Relaxed crystal structures

La2WO6 (P212121), relaxed in r2SCAN:
{"group": "P2_12_12_1", "cell": {"a": 7.517, "b": 10.39, "c": 12.809}, "sites": [["La", "4a", 0.02, 0.2229, 0.4131], ["La", "4a", 0.0676, 0.0844, 0.9154], ["La", "4a", 0.2367, 0.0476, 0.1739], ["La", "4a", 0.2387, 0.5544, 0.3657], ["W", "4a", 0.0353, 0.3778, 0.1308], ["W", "4a", 0.051, 0.7287, 0.819], ["O", "4a", 0.0011, 0.2928, 0.8162], ["O", "4a", 0.0227, 0.5576, 0.7701], ["O", "4a", 0.0256, 0.2033, 0.081], ["O", "4a", 0.0286, 0.9433, 0.0704], ["O", "4a", 0.0496, 0.5451, 0.2069], ["O", "4a", 0.0986, 0.9474, 0.4814], ["O", "4a", 0.1514, 0.2485, 0.6107], ["O", "4a", 0.1746, 0.6571, 0.9351], ["O", "4a", 0.1747, 0.3042, 0.2485], ["O", "4a", 0.1768, 0.8821, 0.8505], ["O", "4a", 0.1788, 0.8518, 0.2943], ["O", "4a", 0.2509, 0.5897, 0.5556]]}

Ba3La4O9 (R3), relaxed in r2SCAN:
{"group": "R3", "cell": {"a": 6.364, "c": 27.08}, "sites": [["Ba", "3a", 0, 0, 0], ["Ba", "3a", 0, 0, 0.1722], ["Ba", "3a", 0, 0, 0.5729], ["La", "3a", 0, 0, 0.305], ["La", "3a", 0, 0, 0.4324], ["La", "3a", 0, 0, 0.7401], ["La", "3a", 0, 0, 0.8691], ["O", "9b", 0.0183, 0.6154, 0.0333], ["O", "9b", 0.0732, 0.3376, 0.92], ["O", "9b", 0.0776, 0.7357, 0.4791]]}

CaLaAlO4 (I4mm), relaxed in r2SCAN:
{"group": "I4mm", "cell": {"a": 3.701, "c": 12.346}, "sites": [["Ca", "2a", 0, 0, 0], ["La", "2a", 0, 0, 0.2844], ["Al", "2a", 0, 0, 0.6285], ["O", "2a", 0, 0, 0.4765], ["O", "2a", 0, 0, 0.8103], ["O", "4b", 0, 0.5, 0.1407]]}

CaLaAlO4 (I4mm), relaxed in HSEsol:
{"group": "I4mm", "cell": {"a": 3.674, "c": 12.188}, "sites": [["Ca", "2a", 0, 0, 0], ["La", "2a", 0, 0, 0.2838], ["Al", "2a", 0, 0, 0.6297], ["O", "2a", 0, 0, 0.4761], ["O", "2a", 0, 0, 0.8092], ["O", "4b", 0, 0.5, 0.141]]}
